Relaxed surfaces of Sr2Al6O11 (Pnnm)

Miller indices refer to the conventional cell with roughly a = 4.9 Å, b = 21.9 Å, c = 8.4 Å. A slab's termination, or an adsorbate's site, needn't be the most stable one. Unless it was free, the lattice is the bulk crystal's, which may come from another functional.

A (201) slab (120 Al, 220 O and 40 Sr atoms), relaxed in r2SCAN with the first 150 atoms held:
380
Lattice="17.5029 0 0 0 21.9361 0 0 0 28.0293" pbc="T T F"
O 7.345 4.731 11.816
O 16.304 6.237 11.756
O 6.865 7.597 11.846
Al 6.831 9.336 11.797
O 6.856 14.339 11.816
O 12.63 20.88 11.796
Al 6.745 0 11.865
O 0.917 1.223 11.897
O 0.913 9.983 11.884
O 12.628 12.035 11.933
Al 6.854 12.6 11.877
O 14.064 4.463 11.966
Sr 14.095 7.579 12.073
Al 7.937 15.663 12.124
O 8.322 1.067 12.171
Al 12.329 4.695 12.18
O 2.398 12.025 12.226
Al 14.149 0 12.256
O 8.396 9.912 12.286
Al 14.149 10.968 12.256
Al 15.968 17.241 12.333
O 2.473 20.869 12.341
Al 2.857 6.273 12.389
Sr 14.202 14.357 12.44
O 14.233 17.474 12.547
Al 4.05 0 12.648
Al 3.941 9.336 12.636
O 15.669 9.901 12.579
O 9.881 11.953 12.628
O 9.878 20.713 12.616
O 15.668 1.056 12.716
O 3.938 7.597 12.697
Al 3.964 12.6 12.716
O 3.929 14.339 12.666
O 3.45 17.205 12.697
O 11.994 15.699 12.757
Sr 5.558 18.895 12.81
O 3.517 4.731 12.928
Sr 9.953 7.927 12.875
Al 11.547 1.632 12.969
O 11.581 3.371 13.019
O 12.061 6.237 12.988
Al 11.461 10.968 13.037
O 17.346 12.025 12.969
O 11.573 18.565 12.988
Al 11.57 20.304 13.049
O 5.63 0.985 13.056
O 1.278 6.506 13.138
O 5.633 9.745 13.069
O 17.345 20.869 13.106
Sr 1.309 3.389 13.245
O 13.038 9.901 13.344
Al 12.654 17.241 13.296
Al 1.362 0 13.429
Al 17.045 6.273 13.352
Al 1.362 10.968 13.429
O 7.114 20.88 13.399
O 13.113 1.056 13.459
O 7.189 12.035 13.513
Al 3.182 15.663 13.505
Al 7.574 4.695 13.561
Sr 1.415 18.547 13.612
O 1.446 15.431 13.719
O 2.882 1.067 13.752
Al 8.657 1.632 13.808
Al 8.766 10.968 13.82
O 14.594 12.191 13.788
O 8.646 18.565 13.838
O 14.597 20.951 13.801
O 8.654 3.371 13.869
O 2.881 9.912 13.889
O 8.166 15.699 13.869
O 16.71 17.205 13.929
Al 8.68 20.304 13.888
Sr 14.669 3.041 14.047
Sr 10.274 14.009 13.983
O 8.233 6.237 14.1
Al 16.263 9.336 14.141
O 4.559 20.88 14.141
Al 16.177 0 14.209
O 10.35 1.223 14.241
O 16.777 4.731 14.16
O 16.298 7.597 14.191
O 10.346 9.983 14.229
Al 16.286 12.6 14.221
O 16.289 14.339 14.16
O 5.994 4.463 14.31
O 4.558 12.035 14.278
Sr 6.025 7.579 14.417
O 0.251 1.067 14.516
Al 4.259 4.695 14.524
Al 17.37 15.663 14.468
Al 6.078 0 14.601
O 0.326 9.912 14.631
Al 6.078 10.968 14.601
O 11.831 12.025 14.571
Al 12.29 6.273 14.733
Al 7.898 17.241 14.678
O 11.905 20.869 14.686
Sr 6.132 14.357 14.784
O 7.599 9.901 14.924
O 6.163 17.474 14.891
Al 13.482 0 14.992
O 13.371 7.597 15.041
Al 13.373 9.336 14.98
O 1.811 11.953 14.973
O 13.362 14.339 15.011
O 12.882 17.205 15.041
O 1.807 20.713 14.961
O 7.597 1.056 15.061
Al 13.397 12.6 15.06
O 3.923 15.699 15.101
Sr 1.882 7.927 15.219
Sr 14.991 18.895 15.155
Al 3.476 1.632 15.313
O 12.95 4.731 15.272
O 3.991 6.237 15.333
O 9.276 12.025 15.313
O 3.502 18.565 15.333
O 15.062 0.985 15.401
O 3.511 3.371 15.363
O 15.066 9.745 15.413
Al 3.39 10.968 15.382
Al 3.5 20.304 15.393
O 9.274 20.869 15.45
O 10.71 6.506 15.482
Sr 10.741 3.389 15.589
Al 4.583 17.241 15.64
Al 8.975 6.273 15.696
O 4.968 9.901 15.688
O 16.547 20.88 15.743
Al 10.795 0 15.773
O 5.042 1.056 15.803
Al 10.795 10.968 15.773
Al 12.614 15.663 15.85
Al 17.006 4.695 15.905
O 16.622 12.035 15.858
Sr 10.848 18.547 15.957
O 12.315 1.067 16.096
O 6.523 12.191 16.133
O 10.879 15.431 16.064
O 6.527 20.951 16.145
Al 0.587 1.632 16.153
O 0.584 3.371 16.213
O 12.314 9.912 16.233
Al 0.696 10.968 16.164
O 0.096 15.699 16.213
O 0.575 18.565 16.183
Al 0.61 20.304 16.233
O 8.64 17.205 16.274
O 1.092 10.249 7.803
O 8.714 11.789 7.946
O 1.818 18.077 7.97
O 4.434 9.673 8.223
Sr 4.068 19.083 8.207
O 8.249 21.836 8.182
O 2.28 4.897 8.283
Al 2.705 9.843 8.288
O 16.174 21.086 8.385
O 7.1 3.05 8.525
O 15.642 11.105 8.465
Sr 16.868 18.635 8.483
O 11.582 0.998 8.619
O 11.422 9.77 8.565
Al 10.041 10.818 8.614
Al 9.95 0.387 8.739
Al 1.791 6.494 8.714
O 2.402 8.069 8.71
O 5.721 20.865 8.72
O 14.955 7.895 8.846
Al 17.364 10.791 8.834
O 5.983 12.08 8.849
O 0.064 6.409 8.873
O 1.271 1.183 9.036
Sr 0.189 3.484 8.957
Al 15.867 6.499 8.978
Al 7.467 1.413 9.064
Al 6.292 4.412 9.09
Al 7.379 20.456 9.124
O 13.355 20.734 9.117
Al 17.458 0.033 9.186
Al 7.499 11.161 9.176
O 13.321 12.355 9.165
O 6.898 15.748 9.231
O 15.159 17.197 9.23
O 7.596 18.723 9.189
O 3.05 11.426 9.344
Sr 8.891 14.016 9.297
Al 1.724 16.955 9.257
O 15.354 4.901 9.427
O 6.808 6.014 9.387
Al 15.025 9.592 9.364
Al 14.977 12.547 9.417
O 15.809 14.07 9.413
O 0.236 16.149 9.433
Sr 12.861 2.755 9.45
Al 4.831 10.923 9.521
O 3.231 20.872 9.514
Al 14.833 21.592 9.543
O 9.092 1.598 9.72
Sr 4.839 7.841 9.667
O 8.852 9.971 9.66
Al 16.025 15.78 9.719
O 4.736 4.217 9.763
Al 3.052 4.513 9.816
Sr 5.113 14.278 9.837
O 16.272 1.193 9.86
O 10.53 11.999 9.915
Al 6.75 17.332 9.917
O 10.437 21.057 9.924
O 2.993 15.941 9.974
Al 4.768 21.716 9.973
Al 12 9.341 10.132
O 16.667 9.583 10.074
Al 12.196 21.715 10.097
O 6.21 9.878 10.226
O 0.49 11.774 10.196
Sr 13.365 18.5 10.222
O 6.217 1.048 10.274
Al 10.967 6.303 10.34
Al 12.105 12.691 10.31
O 5.049 17.872 10.266
O 0.495 20.662 10.312
O 12.06 7.559 10.38
O 11.943 14.393 10.411
O 11.338 17.286 10.389
O 13.712 0.884 10.542
O 11.582 4.691 10.532
Al 2.109 1.523 10.558
O 2.118 3.291 10.598
O 2.581 6.102 10.576
O 13.74 9.687 10.591
O 2.257 18.408 10.615
O 7.99 12.104 10.679
Al 2.183 20.187 10.694
O 9.351 6.35 10.826
Al 2.135 11.004 10.812
O 7.919 20.98 10.767
Sr 0.673 7.94 10.934
O 3.711 1.035 11.029
Al 7.584 6.28 10.952
O 3.43 9.677 11.014
Al 3.581 17.263 10.962
Al 9.46 10.963 11.125
O 15.322 11.914 11.118
Al 11.205 15.743 11.144
Sr 9.496 18.571 11.092
O 15.267 20.844 11.111
Al 15.602 4.7 11.191
Sr 0.586 14.093 11.232
Sr 9.43 3.344 11.259
Al 9.484 21.921 11.264
O 10.964 1.141 11.43
O 16.753 3.42 11.423
O 9.499 15.329 11.432
Al 16.711 1.662 11.495
O 10.99 9.859 11.524
Al 16.834 10.924 11.51
O 5.145 12.193 11.461
O 16.116 15.68 11.544
O 5.186 20.939 11.534
O 7.345 17.249 11.614
O 16.886 18.503 11.578
Al 16.784 20.202 11.599
Sr 5.204 2.994 11.893
Sr 2.236 13.962 16.136
O 0.095 6.281 16.415
Al 8.159 9.234 16.43
O 8.828 4.712 16.486
O 8.057 7.535 16.451
O 2.254 9.971 16.495
Al 8.233 12.63 16.534
O 13.953 20.827 16.505
Al 8.11 21.892 16.519
O 2.295 1.225 16.568
O 15.444 4.361 16.597
O 13.98 12.109 16.599
O 8.19 14.388 16.606
Sr 6.855 3.125 16.797
Al 15.459 10.953 16.766
Sr 15.513 14.312 16.77
Al 9.342 15.668 16.838
O 9.622 0.946 16.912
Al 13.738 4.775 16.885
Sr 15.448 7.603 16.937
O 9.676 9.876 16.919
Al 15.484 21.931 16.904
O 3.73 12.003 17.001
O 4.01 20.645 17.015
Al 3.859 6.295 17.068
Al 17.359 17.248 17.077
Sr 6.767 18.908 17.095
Al 5.306 0.036 17.217
O 15.592 17.318 17.203
Al 5.258 9.219 17.336
O 17.024 10.011 17.262
O 16.953 1.136 17.35
O 5.183 7.44 17.415
O 5.322 14.259 17.431
O 11.204 20.655 17.438
O 11.231 11.853 17.488
Al 5.331 12.491 17.471
O 13.361 15.659 17.497
O 4.86 17.07 17.454
O 13 3.425 17.618
O 13.606 6.318 17.64
O 12.884 18.527 17.649
Al 12.838 1.723 17.719
O 6.946 9.694 17.718
Al 13.976 17.271 17.69
O 6.95 0.806 17.833
O 2.391 6.904 17.763
Sr 11.579 7.532 17.808
O 1.224 12.016 17.755
O 1.23 20.846 17.803
Al 12.747 10.747 17.932
Al 12.944 20.309 17.898
O 8.276 20.551 17.956
O 14.413 1.031 18.114
O 4.448 4.973 18.056
Al 0.69 6.364 18.113
O 14.506 10.089 18.105
Al 2.673 10.748 18.056
Sr 2.327 3.31 18.192
O 8.671 12.161 18.169
Al 4.389 15.481 18.213
Al 8.919 4.812 18.31
O 15.852 12.566 18.309
O 2.704 15.185 18.267
Sr 2.602 18.809 18.362
O 16.091 20.939 18.369
O 4.209 9.904 18.515
Al 10.11 10.624 18.487
Al 2.61 21.891 18.508
Al 9.966 1.579 18.612
O 9.135 3.102 18.616
O 7.205 5.181 18.597
Sr 12.083 13.723 18.579
O 9.589 15.869 18.602
O 0.632 16.982 18.642
O 4.39 0.458 18.685
Sr 16.052 3.048 18.733
Al 9.918 20.56 18.666
O 0.543 4.78 18.798
Al 5.716 5.987 18.773
O 9.784 6.229 18.799
O 17.347 7.755 18.84
Al 7.486 11.001 18.844
Al 17.444 0.193 18.853
O 11.622 1.387 18.864
Al 0.061 9.488 18.905
O 11.588 9.766 18.912
Al 1.148 15.38 18.939
O 6.169 12.151 18.993
Al 17.477 12.381 18.966
Sr 7.252 14.452 19.073
Al 9.077 17.467 19.052
O 1.458 1.112 19.181
O 7.377 17.377 19.156
O 9.988 18.863 19.183
Al 7.579 21.759 19.195
O 1.719 9.897 19.309
Al 14.993 11.355 19.29
Al 5.649 17.462 19.315
O 5.038 19.037 19.319
O 13.361 11.966 19.41
Al 14.902 21.786 19.415
Sr 8.075 7.667 19.547
O 0.341 14.018 19.504
O 13.522 20.738 19.465
O 9.301 0.137 19.565
O 8.77 10.118 19.644
O 5.161 15.865 19.746
Al 4.735 20.811 19.741
Sr 3.372 8.115 19.822
O 16.695 10.868 19.847
O 3.007 20.641 19.806
O 16.229 0.821 20.084
O 5.622 7.109 20.059
O 6.348 21.217 20.227

A (031) slab (96 Al, 176 O and 32 Sr atoms), relaxed in r2SCAN with the first 116 atoms held:
304
Lattice="9.7653 0 0 0 33.4192 0 0 0 26.4327" pbc="T T F"
Sr 2.25 1.805 11.345
Sr 7.133 1.805 11.345
Sr 0.191 18.514 11.345
Sr 5.074 18.514 11.345
O 0.866 5.502 11.47
O 5.748 5.502 11.47
Al 0 7.199 11.546
Al 4.883 7.199 11.546
O 1.576 22.212 11.47
O 6.458 22.212 11.47
Al 2.441 23.909 11.546
Al 7.324 23.909 11.546
O 4.017 8.896 11.622
O 8.9 8.896 11.622
O 3.307 25.606 11.622
O 8.189 25.606 11.622
Sr 2.632 12.594 11.747
Sr 7.515 12.594 11.747
Sr 4.691 29.304 11.747
Sr 9.574 29.304 11.747
Al 0.042 10.306 12.085
Al 4.924 10.306 12.085
Al 2.4 27.015 12.085
Al 7.282 27.015 12.085
O 2.321 15.141 12.185
O 7.204 15.141 12.185
O 0.12 31.851 12.185
O 5.003 31.851 12.185
O 0.016 2.966 12.332
O 4.899 2.966 12.332
O 3.274 6.553 12.289
O 8.157 6.553 12.289
O 2.425 19.676 12.332
O 7.308 19.676 12.332
O 4.049 23.262 12.289
O 8.932 23.262 12.289
Al 0.581 15.319 12.388
Al 5.464 15.319 12.388
Al 1.86 32.029 12.388
Al 6.743 32.029 12.388
Al 2.441 8.258 12.467
Al 7.324 8.258 12.467
Al 0 24.967 12.467
Al 4.883 24.967 12.467
O 1.707 10.036 12.6
O 6.59 10.036 12.6
O 0.734 26.746 12.6
O 5.617 26.746 12.6
O 4.867 13.732 12.761
O 9.749 13.732 12.761
O 2.457 30.442 12.761
O 7.34 30.442 12.761
O 0.866 7.51 13.216
O 5.748 7.51 13.216
O 1.576 24.219 13.216
O 6.458 24.219 13.216
O 4.037 11.172 13.382
O 8.919 11.172 13.382
O 3.287 27.882 13.382
O 8.17 27.882 13.382
O 0.303 16.469 13.696
O 5.185 16.469 13.696
O 2.139 33.178 13.696
O 7.021 33.178 13.696
O 2.562 2.59 13.807
O 7.444 2.59 13.807
Sr 1.864 5.203 13.841
Sr 6.747 5.203 13.841
O 4.762 19.3 13.807
O 9.645 19.3 13.807
Sr 0.577 21.913 13.841
Sr 5.46 21.913 13.841
Al 4.301 2.816 13.955
Al 9.184 2.816 13.955
Al 3.023 19.525 13.955
Al 7.905 19.525 13.955
Al 0.042 12.576 14.061
Al 4.924 12.576 14.061
Al 2.4 29.285 14.061
Al 7.282 29.285 14.061
O 3.176 8.635 14.21
O 8.058 8.635 14.21
O 4.148 25.345 14.21
O 9.031 25.345 14.21
Al 2.441 10.369 14.304
Al 7.324 10.369 14.304
Al 0 27.079 14.304
Al 4.883 27.079 14.304
O 1.707 12.103 14.398
O 6.59 12.103 14.398
O 0.734 28.813 14.398
O 5.617 28.813 14.398
Al 4.841 8.163 14.548
Al 9.724 8.163 14.548
Al 2.483 24.873 14.548
Al 7.366 24.873 14.548
Al 1.86 1.213 14.654
Al 6.743 1.213 14.654
Al 0.581 17.923 14.654
Al 5.464 17.923 14.654
O 0.12 1.439 14.801
O 5.003 1.439 14.801
Sr 3.018 15.536 14.768
Sr 7.901 15.536 14.768
O 2.321 18.148 14.801
O 7.204 18.148 14.801
Sr 4.306 32.245 14.768
Sr 9.188 32.245 14.768
O 4.58 4.27 14.913
O 9.463 4.27 14.913
O 2.744 20.98 14.913
O 7.627 20.98 14.913
O 0.846 9.567 15.227
O 5.729 9.567 15.227
O 1.595 26.276 15.227
O 6.478 26.276 15.227
O 5.14 0.805 7.561
O 7.066 17.514 7.561
O 3.857 4.617 7.833
O 8.35 21.326 7.833
O 8.713 4.436 7.915
O 3.494 21.145 7.915
O 4.93 13.007 8.305
O 7.277 29.717 8.305
O 0.325 9.98 8.439
O 0.004 13.1 8.35
O 2.116 26.69 8.439
O 2.438 29.809 8.35
O 5.307 9.914 8.481
Sr 5.616 16.113 8.46
O 6.9 26.623 8.481
Sr 6.59 32.823 8.46
Sr 0.408 15.67 8.605
Sr 2.033 32.38 8.605
Al 9.646 5.643 8.673
Al 4.792 5.75 8.66
Al 2.561 22.353 8.673
Al 7.415 22.46 8.66
Al 3.32 13.148 8.76
Al 8.135 13.187 8.779
Al 4.072 29.897 8.779
Al 8.886 29.858 8.76
Al 4.649 1.799 8.855
O 7.868 2.072 8.89
O 2.925 2.201 8.9
Al 7.301 3.91 8.91
Al 2.569 3.984 8.884
O 1.586 5.556 8.861
O 6.492 5.593 8.88
Al 7.558 18.508 8.855
O 4.338 18.781 8.89
O 9.282 18.91 8.9
Al 4.906 20.62 8.91
Al 9.638 20.693 8.884
O 0.855 22.266 8.861
O 5.715 22.303 8.88
Al 0.618 11.501 9.119
Al 5.518 11.469 9.121
Al 1.823 28.211 9.119
Al 6.689 28.179 9.121
Al 9.533 2.002 9.166
Sr 3.025 9.195 9.208
Sr 7.875 9.177 9.177
O 2.377 11.829 9.215
Al 2.674 18.711 9.166
Sr 4.332 25.887 9.177
Sr 9.182 25.905 9.208
O 0.064 28.539 9.215
O 7.264 11.847 9.276
O 2.694 14.658 9.29
O 7.707 14.758 9.325
O 4.943 28.556 9.276
O 9.513 31.367 9.29
O 4.5 31.468 9.325
O 5.636 3.2 9.608
O 6.57 19.909 9.608
O 0.75 3.261 9.766
O 3.992 6.837 9.753
O 8.87 6.767 9.75
O 1.692 19.97 9.766
O 3.337 23.477 9.75
O 8.214 23.547 9.753
O 0.237 0.484 9.854
O 2.204 17.194 9.854
O 4.973 0.675 10.274
O 7.234 17.384 10.274
O 8.002 4.303 10.584
O 3.187 4.381 10.556
Al 2.421 6.157 10.632
Al 7.284 6.154 10.627
O 4.204 21.013 10.584
O 9.02 21.09 10.556
Al 0.021 22.867 10.632
Al 4.923 22.864 10.627
Al 2.976 15.774 10.66
Al 9.231 32.483 10.66
O 1.608 7.806 10.777
O 6.496 7.809 10.785
O 4.901 11.543 10.787
O 0.06 11.563 10.804
Al 7.87 15.859 10.758
O 0.833 24.516 10.777
O 5.71 24.519 10.785
O 2.381 28.272 10.804
O 7.305 28.253 10.787
Al 4.336 32.569 10.758
O 4.691 16.006 10.896
O 9.624 15.975 10.906
O 2.583 32.685 10.906
O 7.516 32.716 10.896
Al 4.856 4.069 11.033
Al 7.351 20.778 11.033
Al 9.672 4.136 11.116
Al 2.535 20.846 11.116
O 8.78 13.208 15.362
O 4.008 13.352 15.35
O 3.427 29.918 15.362
O 8.198 30.062 15.35
O 0.205 6.856 15.671
O 5.069 6.863 15.689
O 2.236 23.565 15.671
O 7.137 23.573 15.689
O 8.026 10.673 16.018
O 3.169 10.768 15.956
O 4.18 27.383 16.018
O 9.037 27.478 15.956
O 1.476 14.241 16.123
O 0.966 30.951 16.123
O 7.347 0.51 16.159
O 2.366 0.775 16.25
Al 7.336 12.315 16.23
Al 2.295 12.403 16.159
O 4.86 17.22 16.159
O 0.075 17.484 16.25
Al 4.871 29.025 16.23
Al 0.146 29.113 16.159
Al 4.392 5.396 16.271
Al 9.281 5.407 16.263
Al 2.926 22.116 16.263
Al 7.815 22.106 16.271
O 6.188 14.541 16.522
O 6.018 31.251 16.522
O 7.562 5.572 16.611
Al 4.776 10.346 16.608
Al 9.67 10.301 16.633
O 4.644 22.282 16.611
Al 2.537 27.011 16.633
Al 7.431 27.055 16.608
O 2.69 5.598 16.67
O 9.517 22.308 16.67
O 0.703 11.852 16.941
O 5.678 11.89 16.949
O 8.832 15.286 16.893
O 1.739 28.561 16.941
O 6.529 28.6 16.949
O 3.375 31.995 16.893
Al 4.71 13.389 17.042
Al 7.496 30.099 17.042
Sr 2.192 8.238 17.067
Sr 7.047 8.232 17.07
Al 9.717 13.502 17.098
Sr 0.25 24.947 17.067
Sr 5.16 24.942 17.07
Al 2.489 30.212 17.098
Al 0.618 16.024 17.154
Al 1.823 32.734 17.154
Al 5.351 16.075 17.346
Al 6.856 32.785 17.346
Sr 9.51 2.011 17.388
Sr 2.696 18.721 17.388
Al 6.788 4.327 17.526
O 2.291 16.368 17.482
Al 5.418 21.037 17.526
O 0.15 33.078 17.482
Sr 4.504 1.946 17.568
O 0.234 4.626 17.641
O 5.114 4.588 17.636
Sr 7.702 18.656 17.568
O 2.207 21.335 17.641
O 7.093 21.298 17.636
Al 1.922 4.411 17.665
O 4.674 9.021 17.666
O 9.569 8.959 17.669
O 3.1 12.887 17.694
Al 0.519 21.121 17.665
O 2.637 25.668 17.669
O 7.533 25.731 17.666
O 9.107 29.597 17.694
O 7.269 2.769 17.843
O 8.018 13.083 17.799
Al 7.474 14.764 17.807
O 4.937 19.479 17.843
O 4.188 29.792 17.799
Al 4.733 31.473 17.807
Al 2.49 14.583 17.959
Al 9.716 31.293 17.959
O 4.281 14.908 18.051
O 7.925 31.617 18.051
O 2.433 2.909 18.15
O 0.009 19.618 18.15
O 6.774 16.296 18.341
O 5.433 33.006 18.341
O 0.786 14.548 18.458
O 1.655 31.257 18.458

A (001) slab (48 Al, 88 O and 16 Sr atoms), relaxed in r2SCAN with the first 79 atoms held:
152
Lattice="4.8827 0 0 0 21.9361 0 0 0 32.2412" pbc="T T F"
Al 0 0 11.902
O 3.176 9.901 11.935
O 1.707 12.035 11.935
O 3.307 1.056 11.975
O 1.576 20.88 11.975
Al 2.441 0 13.305
O 0.833 0.985 13.305
Sr 4.306 3.041 13.305
O 2.139 4.463 13.305
Sr 2.25 7.579 13.305
O 0.846 9.745 13.305
Al 2.441 10.968 13.305
O 4.037 12.191 13.305
Sr 2.632 14.357 13.305
O 2.744 17.474 13.305
Sr 0.577 18.895 13.305
O 4.049 20.951 13.305
O 3.307 1.056 14.635
O 1.576 20.88 14.635
Al 0 0 14.708
O 3.176 9.901 14.675
O 1.707 12.035 14.675
O 0.016 7.597 14.829
Al 4.841 9.336 14.81
Al 0.042 12.6 14.81
O 4.867 14.339 14.829
Al 1.86 4.695 15.031
Al 3.023 17.241 15.031
O 0.12 4.731 15.298
O 4.762 17.205 15.298
O 2.562 6.237 15.514
O 2.321 15.699 15.514
Al 4.301 6.273 15.781
Al 0.581 15.663 15.781
Al 2.4 1.632 16.002
O 2.457 3.371 15.983
O 2.425 18.565 15.983
Al 2.483 20.304 16.002
O 0.734 1.067 16.137
Al 2.441 10.968 16.104
O 4.148 20.869 16.137
O 0.866 9.912 16.177
O 4.017 12.025 16.177
Al 0 0 17.507
O 3.287 1.223 17.507
Sr 4.691 3.389 17.507
O 4.58 6.506 17.507
Sr 1.864 7.927 17.507
O 3.274 9.983 17.507
Al 0 10.968 17.507
O 1.608 11.953 17.507
Sr 3.018 14.009 17.507
O 0.303 15.431 17.507
Sr 0.191 18.547 17.507
O 1.595 20.713 17.507
O 0.866 9.912 18.837
O 4.017 12.025 18.837
O 0.734 1.067 18.877
Al 2.441 10.968 18.91
O 4.148 20.869 18.877
Al 2.4 1.632 19.012
O 2.457 3.371 19.031
O 2.425 18.565 19.031
Al 2.483 20.304 19.012
Al 4.301 6.273 19.233
Al 0.581 15.663 19.233
O 2.562 6.237 19.5
O 2.321 15.699 19.5
O 0.12 4.731 19.716
O 4.762 17.205 19.716
Al 1.86 4.695 19.983
Al 3.023 17.241 19.983
O 0.016 7.597 20.185
Al 4.841 9.336 20.204
Al 0.042 12.6 20.204
O 4.867 14.339 20.185
Al 0 0 20.306
O 3.176 9.901 20.339
O 1.707 12.035 20.339
O 1.036 9.981 7.647
O 3.847 11.955 7.647
Al 2.441 10.968 7.935
Al 0 10.968 8.888
O 3.62 1.244 9.02
Sr 1.586 7.997 9.034
Sr 3.296 13.939 9.034
O 1.262 20.692 9.02
O 4.748 6.111 9.14
O 3.312 9.921 9.145
O 1.571 12.015 9.145
O 0.134 15.825 9.14
Al 0 0 9.337
Sr 4.742 3.667 9.27
Sr 0.141 18.269 9.27
O 0.874 9.922 10.403
O 4.009 12.014 10.403
O 0.894 1.044 10.461
Al 2.573 1.616 10.463
O 2.432 3.391 10.459
Al 2.441 10.968 10.535
O 2.45 18.545 10.459
Al 2.31 20.32 10.463
O 3.989 20.892 10.461
Al 4.33 6.245 10.825
Al 0.552 15.692 10.825
O 2.592 6.21 11.125
O 2.291 15.726 11.125
O 0.116 4.678 11.45
O 4.767 17.258 11.45
Al 1.881 4.684 11.584
Al 3.002 17.252 11.584
O 0.044 7.607 11.731
O 4.839 14.33 11.731
Al 4.846 9.35 11.769
Al 0.037 12.586 11.769
O 3.314 1.074 20.381
O 1.568 20.862 20.381
Sr 2.219 7.445 21.559
O 1.008 9.61 21.617
O 3.875 12.327 21.617
Sr 2.664 14.491 21.559
Al 2.441 0 21.702
O 0.85 0.991 21.695
O 2.26 4.658 21.68
Al 2.441 10.968 21.742
O 2.622 17.278 21.68
O 4.033 20.945 21.695
Sr 4.374 2.991 21.942
Sr 0.509 18.945 21.942
O 3.303 1.034 23.057
O 1.579 20.902 23.057
Al 0.346 9.759 23.242
Al 4.536 12.177 23.242
Al 0 0 23.314
O 3.654 10.545 23.259
O 1.229 11.391 23.259
Al 2.123 4.888 23.427
Al 2.759 17.048 23.427
O 0.438 5.198 23.654
O 2.885 6.474 23.724
O 1.998 15.463 23.724
O 4.445 16.738 23.654
O 0.383 8.175 23.876
O 4.499 13.761 23.876
Al 4.545 6.641 23.979
Al 0.338 15.295 23.979
Al 2.23 1.851 24.115
O 2.742 3.473 24.145
O 2.14 18.463 24.145
Al 2.652 20.085 24.115
O 0.715 1.243 24.444
O 4.167 20.693 24.444
